Relaxed point defects in GeCdIn3N5 (P21)

Each is one defect in a periodic cell, named by the atoms that it adds and removes. Nearby atoms may have rearranged, and its site needn't be the most stable one. Unless it was free, the lattice is the bulk crystal's, which may come from another functional.

One interstitial N atom (Cd8Ge8In24N41, charge +3), loosely relaxed in r2SCAN:
81
Lattice="7.0126 -5.611 0.0003 7.0126 5.611 0.0003 -1.7536 0 14.8222" pbc="T T T"
In 3.522 -2.781 1.002
In 7.041 -2.799 0.99
N 6.816 -0.651 1.016
N 10.774 -0.654 1.02
In 3.532 2.806 0.995
In 7.055 2.809 1
N 6.849 4.959 0.986
N 3.757 -0.632 1.055
Cd 8.783 0.023 1.707
N 5.279 -3.733 1.786
Ge 12.341 0.007 1.822
N 5.29 1.906 1.791
Ge 5.306 0.045 1.883
Cd 1.775 0.082 1.894
N 8.787 -3.185 2.219
N 8.802 2.213 2.183
N 12.301 -0.532 3.648
N 5.385 -0.499 3.7
Cd 5.457 -2.709 3.771
N 1.674 -0.851 3.931
Cd 5.238 2.799 3.864
Ge 8.722 2.917 3.915
Ge 8.839 -2.995 4.05
In 10.667 0.529 4.38
N 3.359 -3.071 4.77
N 9.122 -1.108 4.757
In 3.524 -0.216 4.765
N 3.377 1.939 4.795
N 7.247 2.184 4.826
N 7.245 -3.463 4.885
In -0.006 0.002 4.861
In 6.992 0.079 4.953
N 9.644 -1.271 5.96
N 10.328 -0.275 6.477
In 6.961 -2.817 6.926
In 3.401 -2.75 6.93
N 3.428 -0.573 6.887
In 3.368 2.299 6.895
In 6.947 2.818 6.872
N 6.862 4.952 6.901
N 6.932 -0.648 6.964
N 5.167 -3.486 7.882
N 5.211 2.152 7.903
N 8.621 -3.54 8.021
In 1.624 -0.083 8.003
In 5.167 -0.035 8.021
In 12.153 -0.018 7.955
N 8.667 2.205 7.983
In 8.577 0.097 8.102
In 5.206 -2.869 9.996
In 8.748 -2.874 10.048
N 1.911 -0.695 10.025
N 5.023 -0.714 10.023
N 8.939 -0.712 9.996
In 5.205 2.761 10
N 4.998 4.915 9.955
In 8.746 2.784 10.078
N 3.474 -3.79 10.805
N 3.489 1.821 10.808
Ge 3.47 -0.041 10.871
Ge 10.486 -0.037 10.858
Cd 6.963 -0.062 11.003
Cd -0.05 -0.045 10.972
N 6.967 -3.382 11.124
N 6.965 2.216 11.119
N 10.515 -0.61 12.637
N 3.485 -0.604 12.658
Cd 3.505 -2.86 12.868
Ge 6.999 -2.833 12.932
Cd 3.503 2.741 12.873
Ge 6.998 2.776 12.928
N 0 -0.968 13.034
N 7.012 -0.966 13.065
In 12.26 -0.024 13.748
N 5.474 -3.491 13.807
In 1.758 -0.029 13.789
In 5.227 -0.022 13.753
In 8.789 -0.018 13.756
N 1.517 2.117 13.804
N 5.476 2.117 13.805
N 8.534 2.125 13.805

One interstitial N atom (Cd8Ge8In24N41, charge -1), loosely relaxed in r2SCAN:
81
Lattice="7.0126 -5.611 0.0003 7.0126 5.611 0.0003 -1.7536 0 14.8222" pbc="T T T"
In 3.518 -2.781 0.968
In 7.05 -2.795 1.002
N 3.733 -0.639 1.011
N 6.803 -0.649 1.014
N 10.722 -0.642 0.977
In 3.466 2.823 0.991
N 6.778 4.959 1.01
In 7.05 2.816 1.068
N 5.272 -3.715 1.697
N 5.25 1.864 1.699
Ge 5.27 0.002 1.89
Ge 12.249 0.032 1.861
Cd 1.739 -0.01 1.96
Cd 8.769 -0.032 1.992
N 8.836 2.234 2.116
N 8.763 -3.368 2.163
N 12.181 -0.467 3.637
N 5.289 -0.528 3.701
Cd 4.944 2.855 3.69
Cd 5.38 -2.854 3.818
Ge 8.981 2.794 3.91
Ge 8.702 -2.879 3.992
N 1.833 -0.967 3.965
N 8.738 -1.003 4.032
N 7.201 -3.64 4.826
In 3.51 -0.007 4.824
In 10.478 0.014 4.804
N 10.505 2.176 4.807
In -0.035 -0.357 4.872
In 7.041 0.002 4.852
N 3.211 2.112 4.871
N 7.689 2.01 4.959
N 6.526 2.951 5.088
In 7.007 -2.861 6.83
In 3.404 -2.784 6.868
N 6.962 -0.678 6.92
N 3.493 -0.633 6.871
N 10.527 -0.61 6.858
In 3.497 2.843 6.878
N -0.01 -0.507 7.095
In 6.923 2.936 7.115
N 5.216 -3.375 7.905
In 8.745 0.017 7.905
N 8.745 -3.364 7.979
In 5.219 -0.007 7.952
In 1.803 0.101 7.975
In 12.201 0.091 7.987
N 5.173 2.141 8.03
N 8.702 2.174 8.009
In 5.225 -2.773 9.969
In 8.769 -2.762 10.017
N 1.961 -0.625 10.02
N 5.04 -0.621 10.023
N 8.952 -0.607 9.99
N 12.042 -0.627 10.023
In 5.181 2.823 10.047
In 8.78 2.828 10.034
N 3.512 -3.712 10.824
Cd -0.01 0.01 10.948
Ge 3.496 0.03 10.887
Cd 6.999 0.03 10.947
Ge 10.497 0.034 10.865
N 3.461 1.896 10.877
N 6.987 -3.319 11.094
N 6.982 2.308 11.118
N 3.505 -0.536 12.677
N 10.501 -0.533 12.656
Cd 3.519 -2.794 12.872
Ge 6.994 -2.783 12.9
Cd 3.505 2.82 12.92
Ge 7.002 2.836 12.925
N -0.004 -0.906 13.038
N 6.994 -0.912 13.019
N 5.482 -3.453 13.782
In 1.761 0.026 13.798
In 5.245 0.029 13.806
In 8.757 0.022 13.776
In 12.247 0.009 13.796
N 1.506 2.169 13.777
N 5.488 2.176 13.821
N 8.545 2.17 13.755

One interstitial N atom (Cd8Ge8In24N41, charge -3), loosely relaxed in r2SCAN:
81
Lattice="7.0126 -5.611 0.0003 7.0126 5.611 0.0003 -1.7536 0 14.8222" pbc="T T T"
N 6.794 -0.609 0.94
In 6.997 -2.756 0.956
In 3.538 -2.747 1.004
N 3.728 -0.602 0.96
N 10.727 -0.64 1.041
N 6.803 4.974 1.023
In 3.473 2.824 1.083
In 7.045 2.828 1.089
N 5.273 -3.74 1.72
N 5.259 1.888 1.775
Ge 5.267 0.008 1.863
Ge 12.278 0.007 1.903
Cd 8.725 0.046 1.987
Cd 1.78 0.052 1.981
N 8.68 -3.294 2.112
N 8.845 2.311 2.122
N 5.268 -0.618 3.593
N 12.279 -0.557 3.693
Cd 5.26 -2.829 3.84
Ge 8.604 -2.733 3.929
Ge 8.918 2.879 3.937
N 1.896 -0.856 3.996
N 8.596 -0.857 4.008
Cd 5.259 2.725 3.961
N 3.101 2.272 4.707
N 7.407 2.271 4.713
N 7.129 -3.521 4.804
In 0.066 -0.089 4.83
In 10.451 -0.09 4.788
N 10.396 2.09 4.804
In 3.634 0.131 4.896
In 6.881 0.13 4.941
N 5.253 1.286 5.9
N 10.562 -0.728 6.83
In 3.642 2.679 6.815
In 6.899 2.683 6.813
In 3.466 -2.892 6.879
In 7.058 -2.883 6.869
N 3.479 -0.79 6.905
N 6.988 4.892 6.899
N 7.045 -0.774 7.011
In 5.236 0.144 7.82
N 5.278 -3.563 7.893
In 1.771 -0.078 7.899
In 8.821 -0.079 7.905
N 1.806 2.081 7.928
N 8.692 2.075 7.929
In 12.255 -0.125 7.964
N 5.301 2.349 8.268
In 5.219 -2.789 9.894
In 8.812 -2.827 9.942
N 5.03 -0.628 9.946
In 8.717 2.78 9.94
N 1.928 -0.663 10.006
N 8.994 -0.661 10.008
N 12.075 -0.578 10.092
In 5.216 2.868 10.22
N 3.477 -3.694 10.782
Ge 3.496 0.001 10.833
Cd 6.993 -0.022 10.885
Ge 10.505 0.054 10.876
N 3.447 1.868 10.932
Cd 0.021 0.055 10.958
N 7.002 -3.277 11.076
N 7.032 2.254 11.194
N 3.505 -0.55 12.638
N 10.502 -0.501 12.683
Cd 3.5 -2.799 12.824
Ge 7.003 -2.761 12.891
Cd 3.479 2.847 12.944
N 0.007 -0.901 13.041
N 7.01 -0.891 13.013
Ge 7.04 2.836 12.964
N 5.474 -3.442 13.742
In 5.242 0.06 13.747
In 8.759 0.023 13.827
In 12.265 0.019 13.808
In 1.776 0.055 13.763
N 1.495 2.199 13.821
N 5.489 2.208 13.831
N 8.568 2.172 13.809

One interstitial N atom (Cd8Ge8In24N41, charge +2, atomic moments summing to 0.7 μB), loosely relaxed in r2SCAN:
81
Lattice="7.0126 -5.611 0.0003 7.0126 5.611 0.0003 -1.7536 0 14.8222" pbc="T T T"
In 6.967 -2.791 0.927
In 7.05 2.799 0.941
In 3.476 -2.796 1.009
N 10.73 -0.654 1.03
N 3.716 -0.646 1.038
N 6.785 -0.647 1.006
In 3.478 2.819 1
N 6.777 4.947 1.004
N 5.247 -3.726 1.76
N 5.253 1.883 1.753
Cd 1.727 -0.032 1.924
Ge 5.26 0.008 1.875
Cd 8.757 0.012 1.906
Ge 12.269 0.021 1.864
N 8.701 -3.356 2.101
N 8.752 2.253 2.169
Cd 5.673 2.955 3.614
N 5.302 -0.534 3.698
N 12.289 -0.48 3.702
Cd 5.214 -2.858 3.815
Ge 8.458 -2.691 3.784
N 1.714 -0.953 3.998
N 8.732 -0.905 4.006
Ge 8.79 2.781 3.965
N 3.043 1.955 4.654
N 7.158 -3.43 4.843
In 3.536 -0.333 4.807
In 10.51 -0.03 4.835
In 0.025 0.021 4.872
In 7.014 0.031 4.885
N 7.265 2.157 4.872
N 10.329 2.159 4.863
N 3.904 2.673 5.103
In 3.499 -2.803 6.945
In 7.058 -2.721 6.897
N 0.002 -0.581 6.93
N 3.553 -0.626 6.875
N 7.008 -0.582 6.941
N 10.549 -0.545 6.911
In 7.055 2.878 6.899
In 3.562 3.026 7.411
N 5.313 -3.385 7.918
In 1.806 0.038 7.938
N 8.752 -3.417 7.986
In 5.253 0.041 7.991
In 8.772 0.09 7.975
In 12.305 0.095 8.001
N 5.366 2.194 8.009
N 8.751 2.218 7.985
In 5.252 -2.779 10.008
N 8.984 -0.654 9.982
N 1.968 -0.618 9.982
N 5.072 -0.631 10.017
In 8.809 2.842 10.031
N 5.071 4.962 10.004
In 8.763 -2.802 10.079
In 5.312 2.815 10.102
N 3.528 -3.737 10.79
N 3.528 1.889 10.8
Ge 3.514 0.022 10.86
Ge 10.526 0.01 10.853
Cd 0.019 -0.005 10.979
Cd 7.041 -0.014 10.979
N 6.999 -3.347 11.124
N 7.068 2.257 11.14
N 3.495 -0.557 12.647
N 10.511 -0.563 12.643
Cd 3.496 -2.822 12.845
Ge 7.006 -2.806 12.929
Cd 3.495 2.79 12.875
Ge 7.036 2.806 12.935
N 0.007 -0.939 13.05
N 7.015 -0.94 13.051
N 5.467 -3.48 13.762
In 1.769 -0.003 13.798
In 5.241 -0.009 13.765
In 8.783 -0.005 13.791
In 12.254 -0.013 13.767
N 1.523 2.142 13.8
N 5.487 2.133 13.762
N 8.554 2.142 13.81

One interstitial N atom (Cd8Ge8In24N41, charge -2, atomic moments summing to 0.8 μB), relaxed in r2SCAN:
81
Lattice="7.0126 -5.611 0.0003 7.0126 5.611 0.0003 -1.7536 0 14.8222" pbc="T T T"
In 3.533 -2.756 0.996
In 6.999 -2.76 0.963
N 3.733 -0.608 0.981
N 6.788 -0.611 0.967
N 10.732 -0.636 1.037
N 6.8 4.976 1.024
In 3.48 2.827 1.063
In 7.039 2.829 1.069
N 5.271 -3.729 1.742
N 5.259 1.9 1.788
Ge 5.265 0.022 1.881
Ge 12.278 0.015 1.901
Cd 1.775 0.047 1.971
Cd 8.734 0.042 1.978
N 8.696 -3.296 2.11
N 8.834 2.31 2.118
N 5.264 -0.564 3.641
N 12.278 -0.543 3.698
Cd 5.261 -2.802 3.846
Ge 8.631 -2.735 3.916
Cd 5.26 2.762 3.946
Ge 8.896 2.879 3.921
N 1.866 -0.86 3.997
N 8.624 -0.862 4.009
N 3.131 2.261 4.721
N 7.384 2.263 4.721
N 7.149 -3.497 4.801
In 0.057 -0.061 4.827
In 10.458 -0.06 4.786
N 10.38 2.117 4.805
In 3.59 0.116 4.899
In 6.919 0.121 4.942
N 5.248 1.353 5.921
N 10.555 -0.706 6.83
In 3.591 2.718 6.826
In 6.937 2.722 6.817
In 3.464 -2.871 6.879
In 7.054 -2.859 6.864
N 3.481 -0.758 6.904
N 6.985 4.912 6.902
N 7.033 -0.74 7.001
N 5.277 -3.528 7.889
In 1.763 -0.06 7.913
In 8.817 -0.059 7.916
In 5.227 0.077 7.872
N 1.788 2.097 7.932
N 8.7 2.095 7.934
In 12.249 -0.08 7.95
N 5.292 2.27 8.193
In 5.229 -2.805 9.916
In 8.802 -2.832 9.955
N 1.933 -0.67 10.003
N 8.989 -0.669 10.001
N 5.036 -0.647 9.966
In 8.739 2.775 9.956
N 5.061 4.985 10.051
In 5.223 2.827 10.173
N 3.493 -3.723 10.777
Ge 3.495 -0.009 10.841
Cd 7.002 -0.031 10.909
Ge 10.512 0.024 10.865
N 3.461 1.859 10.899
Cd 0.01 0.028 10.96
N 7.004 -3.303 11.084
N 7.029 2.25 11.173
N 3.505 -0.559 12.642
N 10.51 -0.522 12.67
Cd 3.505 -2.813 12.823
Ge 7.004 -2.776 12.899
Cd 3.484 2.828 12.925
N 0.006 -0.913 13.042
N 7.01 -0.906 13.023
Ge 7.033 2.825 12.954
N 5.473 -3.45 13.752
In 1.774 0.038 13.773
In 5.241 0.041 13.761
In 8.766 0.014 13.816
In 12.263 0.012 13.805
N 1.504 2.184 13.813
N 5.487 2.19 13.821
N 8.565 2.163 13.797

One interstitial Cd atom (Cd9Ge8In24N40, charge +2), loosely relaxed in r2SCAN:
81
Lattice="7.0126 -5.611 0.0003 7.0126 5.611 0.0003 -1.7536 0 14.8222" pbc="T T T"
In 3.444 2.807 0.942
In 7.055 2.807 0.943
In 3.474 -2.865 1.01
In 7.03 -2.864 1.038
N 3.707 -0.725 0.992
N 6.791 -0.725 0.986
N 10.727 -0.663 1.036
N 6.778 4.946 1.03
N 5.248 1.793 1.517
N 5.245 -3.757 1.817
Ge 5.251 -0.068 1.798
Cd 1.764 -0.011 1.892
Cd 8.724 -0.009 1.894
Ge 12.262 -0.015 1.898
N 8.791 -3.357 2.199
N 8.73 2.258 2.187
Cd 5.258 2.472 3.521
N 5.253 -0.446 3.669
Cd 5.245 -2.744 3.831
N 12.261 -0.473 3.763
Ge 8.799 -2.722 3.961
N 1.739 -0.863 3.979
N 8.736 -0.864 3.984
Ge 8.716 2.889 3.95
In 10.378 0.191 4.747
N 7.231 -3.32 4.837
In 3.484 0.026 4.799
In 7.008 0.014 4.84
In 0.11 0.18 4.78
N 7.168 2.213 4.85
N 10.276 2.299 4.845
N 3.335 2.227 4.878
Cd 5.228 3.86 5.666
N 10.565 -0.674 6.814
In 3.499 -2.708 6.905
In 6.981 -2.711 6.888
N 3.488 -0.554 6.859
N 7.004 -0.551 6.934
N 6.93 4.936 6.876
In 7.201 2.679 7.006
In 3.275 2.683 7.056
N 5.251 -3.393 7.904
N 5.255 2.216 7.863
In 1.709 -0.034 7.964
In 5.219 0.042 7.973
In 8.832 -0.027 7.968
In 12.231 0.092 8.04
N 8.878 2.118 8.047
N 8.573 -3.5 8.058
In 5.223 -2.802 10.004
N 1.937 -0.68 9.993
N 5.047 -0.654 9.988
N 8.975 -0.681 9.998
In 5.236 2.801 9.986
N 5.048 4.948 10.016
In 8.739 -2.827 10.098
In 8.806 2.781 10.094
N 3.531 -3.769 10.846
Ge 3.493 -0.012 10.845
N 3.507 1.851 10.774
Ge 10.513 -0.02 10.884
Cd -0.009 -0.036 10.99
Cd 7.006 -0.033 10.968
N 6.957 -3.378 11.125
N 6.995 2.242 11.094
N 3.486 -0.585 12.629
N 10.501 -0.609 12.659
Cd 3.506 -2.845 12.905
Ge 6.976 -2.836 12.926
Cd 3.501 2.739 12.863
Ge 7.001 2.772 12.91
N -0.023 -0.974 13.048
N 7.003 -0.969 13.034
N 5.468 -3.502 13.822
In 1.75 -0.041 13.773
In 5.23 -0.044 13.766
In 8.767 -0.035 13.785
In 12.236 -0.031 13.785
N 1.505 2.107 13.755
N 5.479 2.1 13.762
N 8.528 2.108 13.787

One interstitial Cd atom (Cd9Ge8In24N40, charge +1, atomic moments summing to 0.7 μB), loosely relaxed in r2SCAN:
81
Lattice="7.0126 -5.611 0.0003 7.0126 5.611 0.0003 -1.7536 0 14.8222" pbc="T T T"
In 3.445 2.812 0.949
In 3.474 -2.859 1.012
In 7.027 -2.857 1.038
N 3.706 -0.719 0.987
N 6.79 -0.718 0.982
N 10.726 -0.659 1.026
In 7.052 2.811 0.951
N 6.777 4.95 1.023
N 5.247 1.795 1.518
N 5.245 -3.752 1.806
Ge 5.25 -0.066 1.8
Cd 1.763 -0.009 1.899
Cd 8.725 -0.007 1.902
Ge 12.261 -0.011 1.894
N 8.786 -3.356 2.189
N 8.732 2.259 2.179
Cd 5.256 2.479 3.53
N 5.251 -0.452 3.662
N 12.258 -0.471 3.748
Cd 5.244 -2.75 3.835
Ge 8.718 2.882 3.948
Ge 8.794 -2.73 3.958
N 1.738 -0.87 3.975
N 8.736 -0.871 3.978
N 7.224 -3.323 4.829
In 3.483 0.019 4.803
In 7.006 0.006 4.843
In 0.109 0.174 4.786
In 10.377 0.185 4.753
N 7.177 2.198 4.842
N 10.28 2.296 4.837
N 3.322 2.212 4.867
Cd 5.231 3.867 5.667
N 10.563 -0.676 6.816
In 3.5 -2.716 6.902
In 6.982 -2.721 6.887
N 3.491 -0.562 6.862
N 7.003 -0.563 6.935
N 6.935 4.934 6.883
In 3.282 2.677 7.045
In 7.197 2.674 7.001
N 5.252 -3.397 7.909
N 5.258 2.205 7.875
In 1.712 -0.037 7.964
In 5.222 0.036 7.973
In 8.829 -0.032 7.965
In 12.233 0.087 8.039
N 8.876 2.114 8.046
N 8.579 -3.502 8.058
In 5.224 -2.805 10
N 1.942 -0.679 10.003
N 5.045 -0.656 9.997
N 8.974 -0.678 10.006
In 5.238 2.798 9.983
N 5.045 4.947 10.023
In 8.743 -2.826 10.09
In 8.804 2.78 10.085
N 3.507 1.854 10.787
N 3.53 -3.766 10.853
Ge 3.494 -0.01 10.852
Ge 10.512 -0.018 10.887
Cd -0.008 -0.035 10.979
Cd 7.005 -0.029 10.959
N 6.961 -3.375 11.129
N 6.998 2.245 11.103
N 3.487 -0.58 12.638
N 10.501 -0.604 12.664
Cd 3.505 -2.839 12.905
Ge 6.977 -2.831 12.925
Cd 3.501 2.744 12.866
Ge 7.002 2.777 12.911
N -0.023 -0.968 13.047
N 7.002 -0.964 13.033
N 5.469 -3.496 13.822
In 1.748 -0.033 13.773
In 5.232 -0.036 13.768
In 8.765 -0.028 13.782
In 12.237 -0.025 13.784
N 1.503 2.115 13.76
N 5.481 2.108 13.767
N 8.528 2.115 13.79

One interstitial Ge atom (Cd8Ge9In24N40, charge +4), loosely relaxed in r2SCAN:
81
Lattice="7.0126 -5.611 0.0003 7.0126 5.611 0.0003 -1.7536 0 14.8222" pbc="T T T"
In 3.486 -2.83 0.998
In 7.018 -2.846 0.97
N 3.725 -0.686 1.011
N 6.798 -0.701 1.003
N 10.719 -0.7 1.025
In 3.503 2.766 0.964
In 7.022 2.778 1
N 6.791 4.925 1.033
N 5.253 -3.774 1.734
N 5.259 1.832 1.74
Cd 8.756 -0.055 1.786
Ge 5.269 -0.026 1.837
Ge 12.253 -0.022 1.844
Cd 1.757 0.013 1.856
N 8.767 -3.293 2.163
N 8.764 2.147 2.151
N 5.322 -0.596 3.655
N 12.191 -0.594 3.658
Cd 5.316 -2.853 3.766
Cd 5.184 2.768 3.754
N 1.767 -0.977 3.919
Ge 8.777 2.786 3.892
Ge 8.753 -2.977 3.978
N 8.716 -1.183 4.636
In -0.015 -0.188 4.636
In 3.519 -0.12 4.645
N 7.181 -3.651 4.738
In 6.95 0.128 4.774
In 10.547 0.083 4.773
N 3.325 2.017 4.772
N 7.189 2.249 4.773
N 10.331 2.21 4.8
Ge 8.721 -1.412 6.564
In 6.908 -3.691 6.826
In 3.608 -2.686 6.789
N 3.659 -0.418 6.833
In 7.001 2.881 6.793
N 10.302 -0.452 6.892
N -0.092 -0.439 6.892
In 3.64 2.067 6.863
N 7.283 -0.286 6.966
N 8.735 -2.976 7.666
N 5.171 -3.532 7.942
In 1.812 -0.484 7.969
In 12.065 -0.152 8.048
N 5.401 2.151 7.957
N 8.789 2.727 7.992
In 5.467 -0.069 8.058
In 8.885 0.633 8.298
In 8.772 -2.687 9.915
In 5.226 -2.813 10.019
N 5.041 -0.659 10.02
N 8.96 -0.543 10.026
In 5.261 2.82 10.046
N 1.914 -0.523 10.051
N 5.037 4.963 10.076
In 8.77 2.968 10.262
N 3.47 1.935 10.703
N 3.488 -3.724 10.798
Ge 10.506 0.025 10.946
Ge 3.505 0.08 10.854
N 7.037 -3.271 11.05
Cd 6.989 -0.018 11.043
Cd -0.045 0.087 11.019
N 6.991 2.252 11.138
N 3.497 -0.538 12.618
N 10.503 -0.569 12.698
Cd 3.485 2.774 12.84
Cd 3.522 -2.814 12.907
Ge 7.023 -2.804 12.902
N -0.009 -0.944 13.029
Ge 6.988 2.802 12.952
N 7.006 -0.947 13.069
N 5.492 -3.493 13.755
In 1.76 -0.026 13.774
In 5.23 -0.012 13.772
In 8.764 -0.001 13.8
In 12.258 -0.028 13.801
N 1.527 2.117 13.76
N 5.453 2.134 13.784
N 8.537 2.143 13.783

One interstitial Ge atom (Cd8Ge9In24N40, charge +2), loosely relaxed in r2SCAN:
81
Lattice="7.0126 -5.611 0.0003 7.0126 5.611 0.0003 -1.7536 0 14.8222" pbc="T T T"
N 10.862 -0.703 0.871
N 6.67 4.91 0.873
In 3.505 -2.761 1.104
In 7.016 -2.762 1.117
N 3.726 -0.632 1.075
N 6.797 -0.635 1.069
In 3.42 2.616 1.069
In 7.101 2.622 1.078
N 5.257 -3.728 1.814
N 5.261 1.865 1.843
Cd 1.711 -0.078 1.984
Cd 8.802 -0.076 1.985
Ge 5.266 -0.001 1.962
Ge 12.274 0.047 1.972
N 8.718 -3.429 2.221
N 8.821 2.185 2.221
N 5.268 -0.566 3.749
N 12.27 -0.552 3.723
Cd 5.251 -2.833 3.938
Cd 5.253 2.773 3.919
Ge 8.761 -2.845 4.02
N 1.717 -0.973 4.011
N 8.772 -0.974 4.012
Ge 8.768 2.767 4.021
In 3.475 -0.038 4.826
N 7.212 2.117 4.844
N 7.206 -3.488 4.857
In 0.012 -0.029 4.898
In 7.04 -0.039 4.879
In 10.491 -0.025 4.867
N 3.297 2.119 4.858
N 10.313 2.129 4.878
In 3.474 -2.813 6.932
In 7.029 -2.812 6.9
N 3.516 -0.666 6.86
N 10.538 -0.68 6.89
In 3.475 2.784 6.914
In 7.042 2.789 6.892
N 7.016 -0.659 6.951
N 6.985 4.944 6.956
N 5.27 -3.476 7.909
In 1.776 0.001 7.924
In 5.236 0.001 7.93
N 5.277 2.153 7.904
N 8.737 -3.462 7.984
In 8.806 -0.013 7.967
In 12.236 -0.012 7.984
N 8.742 2.129 7.989
In 5.256 -2.841 9.965
In 8.778 -2.798 10.005
N 1.958 -0.691 9.97
N 5.064 -0.692 9.971
In 5.257 2.809 9.957
In 8.779 2.771 10.014
N 8.989 -0.648 10.062
N 5.049 4.958 10.067
N 3.521 1.831 10.703
N 3.524 -3.736 10.833
Ge 3.511 -0.042 10.778
Cd 0.039 0.003 10.906
Cd 6.983 0.002 10.904
Ge 10.525 0.016 10.916
N 7.012 -3.335 11.127
N 6.998 2.276 11.127
N 3.509 -0.46 12.632
Cd 3.517 -2.748 12.824
Cd 3.522 2.176 12.819
Ge 7.068 -2.757 12.911
N 10.518 -0.235 12.865
Ge 6.957 2.856 12.911
N -0.056 -0.894 12.994
N 7.074 -0.896 12.991
In 5.455 -5.282 13.732
In 8.571 0.332 13.733
N 5.483 -3.205 13.834
In 1.742 -0.143 13.82
In 5.277 -0.147 13.82
N 1.439 2.014 13.833
N 5.59 2.008 13.848
N 8.551 2.41 13.82
Ge 3.504 4.134 14.418

One interstitial Ge atom (Cd8Ge9In24N40, charge +3, atomic moments summing to 0.8 μB), loosely relaxed in r2SCAN:
81
Lattice="7.0126 -5.611 0.0003 7.0126 5.611 0.0003 -1.7536 0 14.8222" pbc="T T T"
N 10.883 -0.739 0.849
N 6.647 4.873 0.847
N 6.795 -0.613 1.049
In 3.513 -2.741 1.102
In 7.005 -2.743 1.109
N 3.725 -0.611 1.058
In 3.393 2.602 1.118
In 7.127 2.608 1.122
N 5.257 -3.736 1.798
N 5.26 1.881 1.829
Cd 1.722 -0.084 1.999
Cd 8.784 -0.084 2.004
Ge 5.265 0.01 1.956
Ge 12.274 0.046 1.983
N 8.684 -3.446 2.227
N 8.851 2.166 2.227
N 5.268 -0.572 3.733
N 12.27 -0.561 3.722
Cd 5.251 -2.843 3.94
Cd 5.255 2.764 3.933
Ge 8.751 -2.861 4.032
N 1.713 -0.988 4.006
N 8.774 -0.99 4.009
Ge 8.775 2.753 4.032
In 3.477 -0.054 4.828
N 3.297 2.103 4.848
N 7.215 2.101 4.84
N 7.197 -3.499 4.863
In 7.037 -0.056 4.881
In 0.014 -0.04 4.907
In 10.488 -0.035 4.874
N 10.32 2.118 4.884
In 3.479 -2.825 6.941
In 7.023 -2.825 6.909
N 3.518 -0.68 6.857
N 7.015 -0.673 6.949
N 10.538 -0.694 6.89
In 3.477 2.77 6.909
In 7.047 2.772 6.894
N 6.988 4.927 6.956
N 5.269 -3.488 7.928
In 1.779 -0.015 7.922
In 5.235 -0.013 7.928
N 5.279 2.138 7.898
In 8.805 -0.022 7.958
In 12.24 -0.024 7.977
N 1.727 2.132 7.975
N 8.747 2.118 7.999
In 5.262 2.801 9.942
In 5.25 -2.849 9.979
In 8.775 -2.807 9.988
N 1.962 -0.698 9.973
N 5.062 -0.699 9.974
In 8.784 2.764 10.021
N 8.981 -0.657 10.059
N 5.055 4.949 10.068
N 3.522 1.834 10.701
Ge 3.512 -0.039 10.775
N 3.522 -3.757 10.872
Cd 0.045 0.012 10.885
Cd 6.979 0.011 10.885
Ge 10.523 -0.004 10.89
N 7.019 -3.326 11.137
N 6.995 2.286 11.136
N 3.508 -0.452 12.631
Cd 3.516 -2.727 12.838
Cd 3.521 2.259 12.783
Ge 7.069 -2.716 12.905
N 10.517 -0.304 12.876
Ge 6.957 2.898 12.903
N -0.028 -0.856 12.99
N 7.047 -0.859 12.988
In 5.464 -5.276 13.71
In 8.562 0.339 13.715
N 5.503 -3.212 13.838
In 1.762 -0.086 13.81
In 5.257 -0.09 13.806
N 1.486 2.107 13.84
N 5.541 2.101 13.849
N 8.531 2.405 13.827
Ge 3.502 4.168 14.463

One interstitial In atom (Cd8Ge8In25N40, charge +3), loosely relaxed in r2SCAN:
81
Lattice="7.0126 -5.611 0.0003 7.0126 5.611 0.0003 -1.7536 0 14.8222" pbc="T T T"
N 10.719 -0.682 0.947
In 3.506 -2.837 1.007
In 7.041 -2.832 0.979
N 6.851 -0.688 0.989
In 3.513 2.779 0.96
In 7.035 2.784 1.032
N 6.799 4.93 1.048
N 3.751 -0.69 1.053
N 5.278 -3.772 1.778
Ge 5.327 -0.031 1.815
Ge 12.232 -0.028 1.801
N 5.262 1.837 1.783
Cd 1.77 -0.007 1.915
Cd 8.79 -0.004 1.908
N 8.786 -3.357 2.142
N 8.782 2.276 2.194
N 5.469 -0.631 3.625
N 12.07 -0.638 3.604
Cd 5.318 -2.9 3.824
Cd 5.206 2.703 3.833
Ge 8.779 -2.746 3.881
N 8.76 -0.906 4.001
Ge 8.771 2.862 3.961
N 1.745 -0.845 4.078
In -0.244 -0.187 4.609
In 3.743 -0.191 4.606
In 7.094 0.08 4.845
In 10.442 0.094 4.798
N 7.211 2.242 4.833
N 10.33 2.259 4.847
N 7.289 -3.524 4.882
N 3.239 2.095 4.9
In 1.752 0.903 6.032
N 3.417 -0.512 6.824
In 3.463 -2.726 6.908
In 6.955 -2.591 6.945
N 0.075 -0.518 6.875
N 6.984 -0.477 6.938
N 10.553 -0.482 6.851
In 7.052 2.876 6.882
In 3.566 3.023 6.976
N 5.247 -3.344 7.903
N 1.737 2.112 7.897
N 5.301 2.27 7.913
In 5.179 0.129 7.961
In 8.801 0.144 7.97
In 12.297 0.12 7.955
N 8.746 2.318 8.037
In 1.756 -0.241 8.371
In 5.232 -2.782 10.008
In 8.794 -2.809 10.017
N 9.001 -0.656 9.951
N 5.031 -0.635 9.962
In 5.268 2.822 10.023
N 5.096 4.97 9.954
In 8.777 2.704 10.17
N 1.95 -0.746 10.31
N 3.554 -3.776 10.83
Ge 10.559 -0.025 10.846
N 3.519 1.863 10.78
Cd 7.015 -0.063 10.942
Ge 3.563 0.009 10.955
N 7.012 -3.343 11.08
Cd -0.068 0.009 11.082
N 6.974 2.21 11.161
N 10.553 -0.608 12.624
N 3.57 -0.573 12.716
Cd 3.547 -2.842 12.896
Ge 7.033 -2.835 12.91
Cd 3.53 2.75 12.873
N 7.043 -0.972 12.999
Ge 7.014 2.78 12.963
N 0.012 -0.971 13.096
In 8.801 -0.026 13.724
N 5.513 -3.51 13.784
In 1.792 -0.048 13.805
In 5.321 -0.016 13.79
In 12.262 -0.042 13.808
N 1.55 2.097 13.764
N 5.491 2.125 13.829
N 8.567 2.121 13.791
